Relaxed surfaces of ZnBe31O32 (P3m1)

Miller indices refer to the conventional cell with roughly a = 10.8 Å, c = 4.4 Å. A slab's termination, or an adsorbate's site, needn't be the most stable one. Unless it was free, the lattice is the bulk crystal's, which may come from another functional.

A (10-10) slab (62 Be, 64 O and 2 Zn atoms), relaxed in r2SCAN with the first 64 atoms held:
128
Lattice="4.3952 0 0 0 10.8369 0 0 0 31.1519" pbc="T T F"
O 1.655 0 11.671
Be 4.39 0 11.672
O 1.654 2.704 11.671
Be 4.392 2.707 11.669
O 1.656 5.418 11.666
Be 4.389 5.418 11.657
O 1.654 8.133 11.671
Be 4.392 8.13 11.669
O 3.852 4.047 12.414
Be 2.196 4.057 12.437
Be 2.196 6.78 12.437
O 3.852 6.79 12.414
Be 2.193 1.353 12.451
O 3.853 1.351 12.452
Be 2.193 9.484 12.451
O 3.853 9.485 12.452
O 1.655 1.352 14.013
Be 4.39 1.351 14.013
Be 0 4.041 13.95
O 1.652 4.052 14.001
Be 0 6.796 13.95
O 1.652 6.785 14.001
O 1.655 9.485 14.013
Be 4.39 9.486 14.013
O 3.834 5.418 14.559
Be 2.231 5.418 14.726
Be 2.193 0 14.794
O 3.853 0 14.793
Be 2.193 2.705 14.794
O 3.853 2.71 14.797
Be 2.193 8.132 14.794
O 3.853 8.127 14.797
O 1.654 0 16.355
Be 4.392 0 16.358
Be 0 2.642 16.373
O 1.652 2.692 16.357
Zn 0.021 5.418 16.361
O 1.936 5.418 16.361
O 1.652 8.145 16.357
Be 0 8.194 16.373
Be 2.196 1.34 17.143
O 3.852 1.314 17.146
Be 2.196 9.497 17.143
O 3.852 9.523 17.146
Be 2.231 4.003 17.178
Be 2.231 6.834 17.178
O 3.834 3.859 17.261
O 3.834 6.978 17.261
Be 4.389 1.345 18.712
O 1.656 1.353 18.708
O 1.652 4.058 18.724
O 1.652 6.779 18.724
O 1.656 9.484 18.708
Be 4.389 9.492 18.712
Be 0 4.02 18.759
Be 0 6.817 18.759
Be 2.194 0 19.489
O 3.853 0 19.489
Be 2.196 2.701 19.501
O 3.852 2.686 19.522
Be 2.193 5.418 19.493
O 3.853 5.418 19.488
Be 2.196 8.136 19.501
O 3.852 8.151 19.522
Zn 0.059 0 6.818
O 1.936 0 6.92
O 1.628 2.732 7.041
O 1.628 8.105 7.041
O 1.634 5.418 7.055
Be 0.156 2.786 7.305
Be 0.155 5.418 7.285
Be 0.156 8.051 7.305
Be 2.216 1.399 7.69
Be 2.193 4.076 7.681
Be 2.193 6.761 7.681
Be 2.216 9.438 7.69
O 3.839 1.515 7.804
O 3.855 4.104 7.761
O 3.855 6.733 7.761
O 3.839 9.322 7.804
O 1.65 1.349 9.33
O 1.65 9.488 9.33
Be 0.01 1.36 9.363
Be 0.009 4.066 9.397
O 1.65 4.062 9.354
Be 0.009 6.771 9.397
O 1.65 6.775 9.354
Be 0.01 9.477 9.363
Be 2.183 0 10.091
O 3.851 0 10.096
Be 2.185 2.704 10.101
O 3.853 2.712 10.118
Be 2.181 5.418 10.101
O 3.85 5.418 10.111
Be 2.185 8.133 10.101
O 3.853 8.124 10.118
O 1.654 0 21.055
Be 4.377 0 21.064
O 1.653 2.705 21.064
Be 4.377 2.699 21.078
O 1.653 5.418 21.058
Be 4.376 5.418 21.064
O 1.653 8.132 21.064
Be 4.377 8.138 21.078
O 3.847 1.347 21.821
Be 2.209 1.351 21.789
Be 2.208 4.063 21.785
O 3.847 4.063 21.81
Be 2.208 6.774 21.785
O 3.847 6.774 21.81
Be 2.209 9.486 21.789
O 3.847 9.489 21.821
O 1.657 1.353 23.425
O 1.656 4.064 23.42
O 1.656 6.773 23.42
O 1.657 9.484 23.425
Be 4.378 1.352 23.491
Be 4.378 4.064 23.485
Be 4.378 6.773 23.485
Be 4.378 9.485 23.491
Be 2.339 0 23.896
Be 2.339 2.709 23.889
Be 2.338 5.418 23.887
Be 2.339 8.128 23.889
O 3.824 0 24.113
O 3.824 2.71 24.101
O 3.823 5.418 24.099
O 3.824 8.127 24.101

A (11-20) slab (62 Be, 64 O and 2 Zn atoms), relaxed in r2SCAN:
128
Lattice="4.3952 0 0 0 18.7701 0 0 0 27.475" pbc="T T F"
O 3.815 10.14 7.036
O 1.618 11.624 7.018
Be 2.317 10.279 7.215
Be 0.119 11.489 7.193
Be 2.183 12.542 8.21
O 1.649 9.31 8.314
Be 4.378 9.263 8.259
O 3.848 12.49 8.261
O 1.62 14.008 8.332
O 3.815 7.805 8.422
Be 0.136 13.881 8.517
Be 2.331 7.924 8.61
Be 2.178 14.883 9.536
O 3.845 14.814 9.585
O 1.647 7.009 9.707
Be 4.374 6.974 9.651
O 3.841 10.149 9.689
Be 2.193 10.173 9.718
O 1.643 11.695 9.67
Be 4.39 11.67 9.691
O 1.615 16.372 9.666
O 3.816 5.499 9.797
Be 0.138 16.199 9.855
Be 2.333 5.617 9.987
Zn 0.01 0.145 10.873
O 3.827 17.076 10.917
Be 2.197 17.225 10.888
O 1.904 0.062 10.974
Be 4.375 4.663 11.014
O 1.645 9.373 11.04
Be 4.373 9.368 11.029
Be 2.175 12.515 10.984
O 3.842 12.506 10.987
Be 4.393 14.037 11.03
O 1.641 14.063 11.002
O 1.647 4.697 11.07
Be 2.199 7.846 11.12
O 3.839 7.827 11.092
O 3.816 3.171 11.151
Be 2.323 3.298 11.351
O 1.643 11.731 12.349
Be 4.379 11.732 12.349
Be 2.177 14.887 12.31
O 3.843 14.871 12.323
O 1.64 16.448 12.339
Be 2.214 0.822 12.372
O 1.64 2.395 12.43
Be 4.379 2.426 12.442
O 1.645 7.055 12.436
Be 4.371 7.052 12.431
Be 2.187 10.175 12.39
O 3.843 10.177 12.359
Be 4.391 16.43 12.353
O 3.829 0.914 12.525
Be 2.198 5.524 12.498
O 3.839 5.503 12.464
Be 2.188 12.538 13.65
O 1.644 0.023 13.729
O 1.644 9.408 13.746
Be 4.388 9.419 13.717
O 3.84 12.561 13.652
O 1.645 14.099 13.681
Be 4.376 14.106 13.682
Be 2.181 17.239 13.667
O 3.842 17.237 13.676
Be 4.388 0.034 13.758
Be 2.188 3.153 13.825
O 3.84 3.176 13.823
O 1.645 4.714 13.794
Be 4.376 4.721 13.793
Be 2.181 7.854 13.808
O 3.842 7.852 13.799
O 3.829 10.299 14.95
O 1.64 11.78 15.045
Be 4.379 11.812 15.033
Be 2.198 14.909 14.977
O 3.839 14.888 15.011
O 1.645 16.44 15.039
Be 4.371 16.438 15.044
Be 2.187 0.79 15.085
O 3.843 0.792 15.116
O 1.643 2.346 15.126
Be 4.379 2.347 15.126
Be 4.391 7.045 15.122
O 1.64 7.063 15.136
Be 2.214 10.207 15.103
Be 2.177 5.502 15.165
O 3.843 5.486 15.152
Be 2.323 12.683 16.124
O 3.816 12.556 16.324
Be 4.393 4.652 16.445
O 1.647 14.082 16.405
Be 2.199 17.231 16.355
O 3.839 17.212 16.383
O 1.645 18.758 16.435
Be 4.373 18.753 16.446
Be 2.175 3.13 16.491
O 3.842 3.121 16.488
O 1.641 4.678 16.473
O 1.904 9.448 16.501
Be 4.375 14.048 16.461
O 3.827 7.691 16.558
Be 2.197 7.84 16.587
Zn 0.01 9.53 16.602
Be 2.333 15.002 17.488
Be 0.138 6.814 17.62
O 3.816 14.884 17.678
Be 2.193 0.788 17.757
O 3.841 0.764 17.786
O 1.643 2.31 17.805
Be 4.39 2.285 17.784
O 1.615 6.987 17.809
O 1.647 16.394 17.768
Be 4.374 16.359 17.824
O 3.845 5.429 17.89
Be 2.178 5.498 17.939
Be 2.331 17.309 18.865
Be 0.136 4.496 18.958
O 1.62 4.623 19.143
O 3.815 17.19 19.053
O 3.848 3.105 19.214
Be 4.378 18.649 19.216
O 1.649 18.695 19.161
Be 2.183 3.157 19.265
Be 2.317 0.894 20.26
Be 0.119 2.104 20.282
O 3.815 0.755 20.439
O 1.618 2.239 20.457

A (10-10) slab (62 Be, 64 O and 2 Zn atoms), relaxed in r2SCAN with the first 64 atoms held:
128
Lattice="4.3952 0 0 0 10.8369 0 0 0 31.2116" pbc="T T F"
Be 4.389 1.345 11.732
O 1.656 1.353 11.727
O 1.652 4.058 11.743
O 1.652 6.779 11.743
O 1.656 9.484 11.727
Be 4.389 9.492 11.732
Be 0 4.02 11.778
Be 0 6.817 11.778
Be 2.194 0 12.509
O 3.853 0 12.509
Be 2.196 2.701 12.521
O 3.852 2.686 12.542
Be 2.193 5.418 12.513
O 3.853 5.418 12.508
Be 2.196 8.136 12.521
O 3.852 8.151 12.542
O 1.656 0 14.071
Be 4.389 0 14.062
O 1.654 2.714 14.075
Be 4.392 2.712 14.074
O 1.655 5.418 14.076
Be 4.39 5.418 14.076
O 1.654 8.123 14.075
Be 4.392 8.125 14.074
Be 2.196 1.361 14.842
O 3.852 1.372 14.818
Be 2.196 9.476 14.842
O 3.852 9.465 14.818
Be 2.193 4.066 14.856
O 3.853 4.067 14.857
Be 2.193 6.771 14.856
O 3.853 6.77 14.857
Be 0 1.377 16.355
O 1.652 1.366 16.406
O 1.655 4.066 16.417
Be 4.39 4.067 16.417
O 1.655 6.771 16.417
Be 4.39 6.77 16.417
Be 0 9.459 16.355
O 1.652 9.471 16.406
O 3.834 0 16.964
Be 2.231 0 17.131
Be 2.193 2.713 17.199
O 3.853 2.709 17.201
Be 2.193 5.418 17.199
O 3.853 5.418 17.197
Be 2.193 8.124 17.199
O 3.853 8.128 17.201
Zn 0.021 0 18.765
O 1.936 0 18.765
O 1.652 2.727 18.762
Be 0 2.776 18.777
O 1.654 5.418 18.76
Be 4.392 5.418 18.762
Be 0 8.061 18.777
O 1.652 8.11 18.762
Be 2.196 4.078 19.548
Be 2.196 6.758 19.548
Be 2.231 1.416 19.582
O 3.852 4.104 19.551
O 3.852 6.733 19.551
Be 2.231 9.421 19.582
O 3.834 1.56 19.666
O 3.834 9.277 19.666
O 1.611 1.349 7.11
O 1.608 4.038 7.075
O 1.608 6.799 7.075
O 1.611 9.488 7.11
Be 0.117 4.024 7.169
Be 0.117 6.813 7.169
Be 0.127 1.349 7.321
Be 0.127 9.488 7.321
O 3.815 5.418 7.382
Be 2.2 5.418 7.572
Be 2.169 0 7.732
Be 2.166 2.701 7.732
Be 2.166 8.136 7.732
O 3.841 0 7.792
O 3.841 2.709 7.777
O 3.841 8.128 7.777
Zn 0.004 5.418 9.302
Be 0.011 0 9.432
O 1.646 0 9.403
Be 0.018 2.655 9.441
O 1.646 2.694 9.397
O 1.933 5.418 9.365
O 1.646 8.143 9.397
Be 0.018 8.182 9.441
Be 2.183 1.344 10.156
O 3.85 1.321 10.163
Be 2.217 4.017 10.179
Be 2.217 6.82 10.179
Be 2.183 9.493 10.156
O 3.85 9.516 10.163
O 3.835 3.881 10.263
O 3.835 6.956 10.263
O 1.651 1.365 21.137
O 1.655 4.068 21.119
Be 4.376 4.077 21.136
O 1.655 6.769 21.119
Be 4.376 6.76 21.136
O 1.651 9.472 21.137
Be 4.381 1.402 21.18
Be 4.381 9.435 21.18
Be 2.208 0 21.85
O 3.847 0 21.866
Be 2.21 2.724 21.869
O 3.848 2.743 21.928
Be 2.209 5.418 21.857
O 3.846 5.418 21.892
Be 2.21 8.113 21.869
O 3.848 8.094 21.928
O 1.657 0 23.49
O 1.657 2.715 23.504
O 1.657 5.418 23.494
O 1.657 8.122 23.504
Be 4.379 0 23.561
Be 4.376 2.722 23.577
Be 4.378 5.418 23.577
Be 4.376 8.115 23.577
Be 2.338 1.356 23.961
Be 2.34 4.068 23.976
Be 2.34 6.769 23.976
Be 2.338 9.481 23.961
O 3.824 1.354 24.174
O 3.823 4.071 24.205
O 3.823 6.766 24.205
O 3.824 9.483 24.174

A (21-30) slab (93 Be, 96 O and 3 Zn atoms), relaxed in r2SCAN with the first 79 atoms held:
192
Lattice="4.3952 0 0 0 28.6718 0 0 0 24.1031" pbc="T T F"
O 3.834 0.279 10.039
Be 2.231 0.443 10.007
Be 2.193 7.681 9.992
O 3.853 7.681 9.99
Be 2.196 14.859 9.984
O 3.852 14.876 9.965
Be 2.196 22.019 10.008
O 3.852 22.027 10.033
Be 0 11.775 10.517
O 1.652 4.626 10.587
Be 0 4.667 10.618
O 1.652 11.769 10.569
O 1.655 18.943 10.588
Be 4.39 18.943 10.589
O 1.656 26.11 10.585
Be 4.389 26.101 10.587
Be 2.231 3.118 10.934
Be 2.193 10.237 10.877
O 3.853 10.24 10.881
Be 2.193 17.409 10.882
O 3.853 17.41 10.883
Be 2.194 24.576 10.881
O 3.853 24.576 10.881
O 3.834 3.227 11.06
Be 0 14.378 11.419
O 1.654 7.17 11.467
Be 4.392 7.169 11.469
O 3.834 12.877 11.544
O 1.652 14.351 11.463
O 1.654 21.498 11.473
Be 4.392 21.501 11.472
Be 0 28.613 11.506
O 1.652 28.661 11.486
Be 2.231 12.823 11.701
Be 2.196 5.646 11.773
O 3.852 5.669 11.784
Be 2.193 19.965 11.768
O 3.853 19.964 11.768
Be 2.196 27.124 11.777
O 3.852 27.103 11.791
Be 0 9.661 12.348
O 1.652 9.713 12.35
Be 4.389 24.067 12.349
Be 0 2.585 12.422
O 1.652 2.56 12.376
O 1.655 16.899 12.358
Be 4.39 16.899 12.358
O 1.656 24.064 12.357
O 3.852 8.153 12.644
Be 2.196 22.526 12.64
O 3.852 22.524 12.614
Be 2.193 1.023 12.659
O 3.853 1.024 12.654
Be 2.196 8.178 12.65
Be 2.193 15.364 12.653
O 3.853 15.359 12.654
O 1.656 5.121 13.247
Zn 0.021 12.288 13.245
O 1.936 12.288 13.245
O 1.655 19.454 13.243
Be 4.39 19.453 13.243
O 1.654 26.627 13.25
Be 4.392 26.626 13.248
Be 4.389 5.127 13.254
Be 2.193 17.921 13.539
O 3.853 17.921 13.538
Be 2.196 25.098 13.531
O 3.852 25.116 13.512
Be 2.196 3.587 13.555
O 3.852 3.595 13.58
O 3.834 10.519 13.586
Be 2.231 10.683 13.554
O 1.655 0.511 14.135
Be 4.39 0.511 14.136
O 1.656 7.678 14.133
Be 4.389 7.669 14.134
O 1.652 14.865 14.135
Be 0 22.015 14.064
O 1.652 22.009 14.116
O 1.604 1.496 7.055
O 1.619 8.664 7.097
O 1.618 15.862 7.102
O 1.621 22.991 7.106
Be 0.099 1.426 7.154
Be 0.12 8.564 7.294
Be 0.118 15.768 7.293
Be 0.123 22.89 7.308
O 3.804 0.077 7.414
O 3.815 7.203 7.393
O 3.815 14.406 7.376
O 3.816 21.534 7.415
Be 2.308 7.373 7.54
Be 2.309 14.566 7.53
Be 2.294 0.22 7.55
Be 2.31 21.702 7.554
O 3.819 2.718 7.8
Be 2.207 2.669 7.967
O 1.609 4.126 7.957
O 1.622 11.239 7.959
O 1.62 18.436 7.985
O 1.62 25.562 7.975
Be 0.112 4.095 8.059
Be 2.182 9.772 8.12
Be 0.129 11.161 8.139
Be 2.181 16.966 8.127
Be 2.184 24.096 8.131
O 3.852 9.735 8.174
O 3.85 16.937 8.177
Be 0.129 18.36 8.184
O 3.852 24.053 8.188
Be 0.132 25.469 8.178
Be 4.392 13.806 8.743
O 1.653 6.648 8.806
Be 4.389 6.636 8.778
O 1.657 13.814 8.789
O 1.656 20.982 8.822
Be 4.392 20.97 8.798
O 1.647 28.126 8.788
Be 4.391 28.079 8.761
Be 2.19 12.262 9.025
O 3.851 12.265 9.023
Be 2.189 26.578 9.048
Be 2.182 5.102 9.067
O 3.846 5.106 9.093
Be 2.187 19.438 9.072
O 3.85 19.447 9.106
O 3.848 26.56 9.071
Zn 4.383 2.063 9.636
O 1.933 2.047 9.68
Be 0.008 9.196 9.735
O 1.655 9.206 9.707
Be 0.007 16.383 9.728
O 1.654 16.385 9.708
O 1.655 23.54 9.719
Be 0.009 23.526 9.753
Be 4.393 14.912 14.157
O 3.852 6.146 14.429
Be 2.205 6.161 14.393
Be 2.206 20.505 14.383
O 3.848 20.498 14.419
Be 2.206 27.67 14.384
O 3.853 27.656 14.419
Be 2.243 13.386 14.451
O 3.84 13.478 14.611
O 1.654 3.08 15.045
O 1.65 17.433 15.028
O 1.651 24.596 15.013
Be 4.386 24.611 15.001
Be 4.386 3.092 15.089
O 1.65 10.242 15.057
Be 4.386 10.208 15.111
Be 4.386 17.441 15.066
O 3.846 23.106 15.157
O 3.854 1.541 15.331
Be 2.231 23.066 15.298
Be 2.196 1.555 15.36
Be 2.196 8.71 15.38
O 3.852 8.673 15.371
Be 2.196 15.918 15.37
O 3.851 15.923 15.351
O 1.655 5.599 15.946
Be 2.322 11.365 15.947
Be 2.326 18.531 15.935
O 1.649 19.962 15.936
Be 2.331 25.682 15.923
O 1.658 27.106 15.941
Be 2.329 4.176 15.955
Be 4.381 5.56 16.015
O 1.653 12.792 15.983
Be 4.385 19.894 16.035
Be 4.384 27.071 15.996
O 3.817 11.293 16.13
Be 4.377 12.787 16.083
O 3.813 18.433 16.129
O 3.825 25.591 16.135
O 3.818 4.093 16.171
Be 0.114 0.797 16.589
Be 0.114 7.937 16.617
Be 0.102 15.167 16.618
O 1.621 0.962 16.734
O 1.614 15.324 16.736
Be 2.322 6.756 16.844
O 1.62 8.114 16.751
O 1.912 22.544 16.804
Be 2.322 28.274 16.825
Be 2.321 13.971 16.878
Be 2.355 21.056 16.862
Zn 0.024 22.543 16.928
O 3.821 28.172 17.026
O 3.819 6.647 17.055
O 3.816 13.883 17.132
O 3.799 20.797 17.205
